Relaxed point defects in ZnGeGa2N4 (Pmn21)

Each is one defect in a periodic cell, named by the atoms that it adds and removes. Nearby atoms may have rearranged, and its site needn't be the most stable one. Unless it was free, the lattice is the bulk crystal's, which may come from another functional.

Ge in place of one Ga atom (Ga39Ge21N80Zn20, charge +1), relaxed in r2SCAN:
160
Lattice="12.7903 0 0 6.3952 -5.4794 -10.3716 6.3952 10.9588 -5.1858" pbc="T T T"
N 15.983 4.475 -13.683
N 22.382 4.473 -13.684
N 11.282 1.831 -13.613
N 14.303 1.831 -13.611
N 17.677 1.833 -13.612
N 20.698 1.831 -13.612
N 12.79 4.634 -13.529
N 19.184 4.636 -13.524
Ge 12.792 0.941 -12.962
Zn 15.992 0.903 -12.967
Ge 19.189 0.945 -12.963
Zn 22.386 0.907 -12.973
Ga 11.189 3.656 -12.964
Ga 14.383 3.654 -12.958
Ga 17.593 3.661 -12.963
Ga 20.78 3.661 -12.965
Ge 12.772 6.409 -12.968
Zn 16.004 6.371 -12.96
Ge 19.186 6.418 -12.963
Zn 22.373 6.379 -12.967
N 12.788 1.009 -11.09
N 19.188 1.003 -11.089
N 12.796 6.496 -11.106
N 19.184 6.49 -11.092
N 8.085 -1.88 -11.004
N 11.102 -1.827 -11.023
N 14.479 -1.829 -11.021
N 17.5 -1.83 -11.019
N 11.103 3.65 -11.02
N 14.473 3.652 -11.018
N 17.499 3.651 -11.02
N 20.871 3.651 -11.019
N 9.581 0.834 -10.932
N 15.987 0.846 -10.929
N 9.592 6.323 -10.932
N 15.983 6.324 -10.938
Ge 7.997 -3.656 -10.376
Ga 14.393 -3.656 -10.375
Ga 11.202 -3.642 -10.365
Ga 17.567 -3.646 -10.364
Ge 9.611 -0.935 -10.36
Zn 12.798 -0.896 -10.377
Ge 15.985 -0.936 -10.369
Zn 19.165 -0.887 -10.37
Ga 11.187 1.821 -10.372
Ga 14.391 1.822 -10.369
Ga 17.582 1.822 -10.371
Ga 20.784 1.826 -10.369
Ge 9.592 4.539 -10.368
Ge 15.987 4.537 -10.371
Zn 12.789 4.582 -10.373
Zn 19.186 4.583 -10.372
Ga 11.184 7.299 -10.375
Ga 14.394 7.297 -10.366
Ga 17.581 7.297 -10.373
Ga 20.787 7.298 -10.373
N 7.902 -3.649 -8.486
N 9.594 -1.012 -8.495
N 15.988 -1.01 -8.497
N 9.595 4.471 -8.496
N 15.989 4.472 -8.499
N 11.275 -3.649 -8.428
N 14.298 -3.649 -8.43
N 17.673 -3.647 -8.428
N 7.907 1.828 -8.425
N 11.277 1.827 -8.427
N 14.3 1.829 -8.423
N 17.674 1.828 -8.426
N 11.281 7.311 -8.429
N 14.302 7.308 -8.427
N 17.675 7.309 -8.429
N 20.697 7.308 -8.427
N 6.396 -0.845 -8.34
N 12.789 -0.845 -8.339
N 12.791 4.638 -8.338
N 19.187 4.635 -8.336
Ga 7.989 -1.799 -7.778
Ga 11.201 -1.818 -7.772
Ga 14.384 -1.818 -7.78
Ga 17.587 -1.814 -7.775
Ge 6.395 0.945 -7.776
Zn 9.592 0.907 -7.778
Ge 12.788 0.94 -7.778
Zn 15.986 0.901 -7.784
Ga 7.993 3.66 -7.778
Ga 11.198 3.658 -7.78
Ga 14.386 3.661 -7.781
Ga 17.593 3.66 -7.78
Zn 9.596 6.379 -7.782
Ge 12.79 6.42 -7.775
Zn 15.991 6.38 -7.78
Ge 19.186 6.418 -7.777
Ga 7.99 9.132 -7.785
Ga 11.195 9.139 -7.784
Ga 14.382 9.137 -7.779
Ga 17.583 9.135 -7.782
N 6.395 1.005 -5.903
N 12.79 1.006 -5.902
N 6.394 6.488 -5.904
N 12.786 6.495 -5.901
N 4.706 -1.829 -5.833
N 8.082 -1.838 -5.845
N 11.102 -1.831 -5.831
N 14.475 -1.83 -5.833
N 11.106 3.649 -5.831
N 8.084 3.65 -5.832
N 14.476 3.654 -5.832
N 17.499 3.65 -5.831
N 8.072 9.131 -5.836
N 11.093 9.149 -5.835
N 14.476 9.133 -5.834
N 17.501 9.136 -5.836
N 9.592 0.843 -5.742
N 15.989 0.844 -5.744
N 9.593 6.327 -5.744
N 15.987 6.327 -5.742
Zn 6.394 -0.905 -5.191
Ge 9.592 -0.942 -5.187
Zn 12.79 -0.905 -5.19
Ge 15.985 -0.94 -5.186
Ga 4.793 1.819 -5.189
Ga 7.998 1.82 -5.187
Ga 11.187 1.819 -5.187
Ga 14.396 1.82 -5.201
Ge 9.595 4.541 -5.185
Ge 15.989 4.542 -5.186
Zn 6.398 4.576 -5.189
Zn 12.79 4.582 -5.188
Ga 7.996 7.292 -5.185
Ga 11.185 7.305 -5.185
Ga 14.392 7.302 -5.186
Ga 17.583 7.299 -5.187
Zn 6.39 10.036 -5.184
Ge 9.577 10.004 -5.177
Ge 15.987 10.018 -5.185
Zn 12.792 10.058 -5.185
N 3.195 -1.004 -3.307
N 9.589 -1.01 -3.315
N 9.595 4.472 -3.31
N 15.987 4.471 -3.305
N 6.394 -0.845 -3.153
N 4.883 1.83 -3.237
N 7.904 1.83 -3.239
N 11.283 1.827 -3.23
N 14.307 1.83 -3.245
N 6.396 4.637 -3.151
N 12.789 -0.841 -3.14
N 12.793 4.635 -3.141
Zn 3.203 0.903 -2.623
Ge 6.395 0.939 -2.594
Zn 9.587 0.899 -2.602
Ge 12.799 0.942 -2.614
Ga 4.806 3.663 -2.6
Ga 7.991 3.661 -2.595
Ga 11.193 3.662 -2.595
Ga 14.384 3.659 -2.618
N 6.386 1.009 -0.718
N 12.835 1.038 -0.704
N 9.601 0.845 -0.562
N 3.149 0.872 -0.542

Ga in place of one Ge atom (Ga41Ge19N80Zn20, charge -1), relaxed in r2SCAN:
160
Lattice="12.7903 0 0 6.3952 -5.4794 -10.3716 6.3952 10.9588 -5.1858" pbc="T T T"
N 15.988 4.467 -13.68
N 22.384 4.466 -13.68
N 11.273 1.811 -13.608
N 14.31 1.812 -13.607
N 17.676 1.83 -13.609
N 20.698 1.828 -13.608
N 12.79 4.579 -13.539
N 19.186 4.637 -13.518
Ge 12.791 0.937 -12.962
Zn 15.993 0.9 -12.962
Ge 19.186 0.941 -12.961
Zn 22.384 0.897 -12.962
Ga 11.215 3.661 -12.971
Ga 14.366 3.662 -12.971
Ga 17.588 3.664 -12.965
Ga 20.785 3.663 -12.965
Ga 12.79 6.41 -12.957
Zn 15.966 6.391 -12.972
Ge 19.186 6.424 -12.963
Zn 22.406 6.39 -12.971
N 12.791 1.009 -11.087
N 19.186 1.012 -11.088
N 19.184 6.492 -11.089
N 8.083 -1.821 -11.025
N 11.102 -1.829 -11.016
N 14.479 -1.829 -11.016
N 17.497 -1.821 -11.025
N 11.101 3.648 -11.016
N 14.48 3.647 -11.016
N 17.502 3.654 -11.017
N 20.87 3.653 -11.018
N 12.79 6.484 -11.03
N 9.592 0.849 -10.926
N 15.989 0.849 -10.926
N 9.59 6.325 -10.923
N 15.988 6.324 -10.924
Ga 11.183 -3.661 -10.368
Ga 14.399 -3.661 -10.368
Ge 9.59 -0.936 -10.365
Zn 12.79 -0.9 -10.376
Ge 15.991 -0.936 -10.365
Zn 19.185 -0.903 -10.371
Ga 11.188 1.826 -10.372
Ga 14.394 1.826 -10.372
Ga 17.583 1.825 -10.37
Ga 20.789 1.824 -10.37
Ge 9.596 4.541 -10.372
Ge 15.985 4.541 -10.372
Zn 12.792 4.599 -10.378
Zn 19.187 4.586 -10.373
Ga 11.204 7.291 -10.37
Ga 14.375 7.292 -10.37
Ga 17.577 7.296 -10.373
Ga 20.791 7.297 -10.373
Ga 7.999 -3.653 -10.348
Ga 17.584 -3.653 -10.349
N 9.598 -0.99 -8.493
N 15.982 -0.99 -8.493
N 9.595 4.47 -8.494
N 15.99 4.469 -8.494
N 14.3 -3.65 -8.425
N 7.946 -3.626 -8.44
N 11.282 -3.65 -8.425
N 17.634 -3.626 -8.44
N 7.905 1.832 -8.424
N 11.281 1.832 -8.424
N 14.3 1.832 -8.424
N 17.676 1.832 -8.424
N 11.275 7.312 -8.41
N 14.309 7.312 -8.409
N 17.676 7.308 -8.424
N 20.697 7.308 -8.424
N 6.394 -0.841 -8.334
N 12.79 -0.844 -8.336
N 12.793 4.633 -8.323
N 19.188 4.637 -8.333
Ga 7.992 -1.839 -7.786
Ga 11.191 -1.82 -7.781
Ga 14.388 -1.82 -7.781
Ga 17.587 -1.839 -7.785
Ge 6.395 0.936 -7.776
Zn 9.592 0.904 -7.78
Ge 12.79 0.94 -7.777
Zn 15.988 0.904 -7.78
Ga 7.993 3.66 -7.778
Ga 11.201 3.661 -7.778
Ga 14.386 3.661 -7.777
Ga 17.594 3.66 -7.779
Zn 9.596 6.38 -7.779
Ge 12.792 6.423 -7.776
Zn 15.99 6.38 -7.779
Ge 19.187 6.423 -7.774
Ga 7.99 9.139 -7.777
Ga 11.192 9.139 -7.772
Ga 14.387 9.139 -7.772
Ga 17.588 9.139 -7.776
N 6.395 1.008 -5.901
N 12.79 1.006 -5.903
N 6.394 6.486 -5.9
N 12.79 6.485 -5.897
N 4.706 -1.828 -5.83
N 8.082 -1.828 -5.83
N 11.103 -1.83 -5.833
N 14.475 -1.83 -5.833
N 8.082 3.649 -5.831
N 11.103 3.647 -5.829
N 14.479 3.646 -5.829
N 17.5 3.648 -5.832
N 8.086 9.126 -5.837
N 11.104 9.13 -5.827
N 14.476 9.13 -5.826
N 17.494 9.126 -5.837
N 9.592 0.845 -5.741
N 15.987 0.844 -5.741
N 9.591 6.322 -5.74
N 15.988 6.321 -5.74
Zn 6.394 -0.911 -5.192
Ge 9.588 -0.944 -5.185
Zn 12.789 -0.906 -5.188
Ge 15.99 -0.944 -5.185
Ga 4.792 1.816 -5.185
Ga 7.997 1.817 -5.185
Ga 11.188 1.815 -5.183
Ga 14.392 1.815 -5.183
Ge 9.593 4.538 -5.181
Ge 15.99 4.537 -5.181
Zn 6.396 4.577 -5.182
Zn 12.792 4.576 -5.187
Ga 7.997 7.302 -5.179
Ga 11.187 7.299 -5.185
Ga 14.392 7.299 -5.184
Ga 17.582 7.301 -5.18
Ge 9.591 10.021 -5.18
Ge 15.99 10.021 -5.18
Zn 6.395 10.061 -5.167
Zn 12.79 10.059 -5.184
N 3.196 -1.008 -3.31
N 9.592 -1.007 -3.31
N 9.593 4.469 -3.309
N 15.988 4.466 -3.309
N 12.789 -0.846 -3.151
N 4.884 1.828 -3.239
N 7.904 1.829 -3.239
N 11.28 1.83 -3.24
N 14.298 1.829 -3.241
N 12.79 4.636 -3.15
N 6.394 -0.846 -3.147
N 6.395 4.628 -3.146
Zn 3.193 0.901 -2.595
Ge 6.394 0.938 -2.588
Zn 9.593 0.902 -2.595
Ge 12.789 0.938 -2.582
Ga 4.799 3.657 -2.589
Ga 7.991 3.658 -2.589
Ga 11.195 3.658 -2.591
Ga 14.384 3.657 -2.591
N 6.396 1.011 -0.716
N 12.791 1.013 -0.717
N 3.199 0.842 -0.566
N 9.592 0.843 -0.566
